Relaxed crystal structures

NaLiGa2Si4O12 (C2), relaxed in HSE06:
{"group": "C2", "cell": {"a": 9.586, "b": 8.68, "c": 5.283, "beta": 109.18}, "sites": [["Na", "2a", 0, -0.0005, 0], ["Li", "2b", 0, 0.5463, 0.5], ["Ga", "2a", 0, 0.394, 0], ["Ga", "2b", 0, 0.1941, 0.5], ["Si", "4c", 0.2053, 0.704, 0.0031], ["Si", "4c", 0.2066, 0.8854, 0.5059], ["O", "4c", 0.1122, 0.3772, 0.3882], ["O", "4c", 0.1139, 0.2158, 0.8868], ["O", "4c", 0.1333, 0.5373, 0.9253], ["O", "4c", 0.14, 0.0549, 0.4434], ["O", "4c", 0.1465, 0.8037, 0.7263], ["O", "4c", 0.1466, 0.7885, 0.2252]]}

La4Ti5Si4O22 (C2/m), relaxed in HSE06:
{"group": "C2/m", "cell": {"a": 13.598, "b": 5.714, "c": 11.134, "beta": 100.75}, "sites": [["La", "4i", 0.1434, 0, 0.2571], ["La", "4i", 0.4294, 0, 0.2538], ["Ti", "2a", 0, 0, 0], ["Ti", "2b", 0, 0.5, 0], ["Ti", "2c", 0, 0, 0.5], ["Ti", "4e", 0.25, 0.25, 0], ["Si", "4i", 0.204, 0, 0.7292], ["Si", "4i", 0.3615, 0, 0.5444], ["O", "4i", 0.0906, 0, 0.6573], ["O", "4i", 0.1501, 0, 0.022], ["O", "4i", 0.2815, 0, 0.6364], ["O", "4i", 0.3121, 0, 0.4032], ["O", "4i", 0.3594, 0, 0.0264], ["O", "8j", 0.0218, 0.2584, 0.13], ["O", "8j", 0.0703, 0.2679, 0.4123], ["O", "8j", 0.2242, 0.235, 0.8118]]}

Rb2HfSi3O9 (P63/m), relaxed in HSE06:
{"group": "P6_3/m", "cell": {"a": 7.086, "c": 10.236}, "sites": [["Rb", "4f", "1/3", "2/3", 0.0604], ["Hf", "2b", 0, 0, 0], ["Si", "6h", 0.3871, 0.1398, 0.25], ["O", "6h", 0.4986, 0.407, 0.25], ["O", "12i", 0.0401, 0.7831, 0.6168]]}
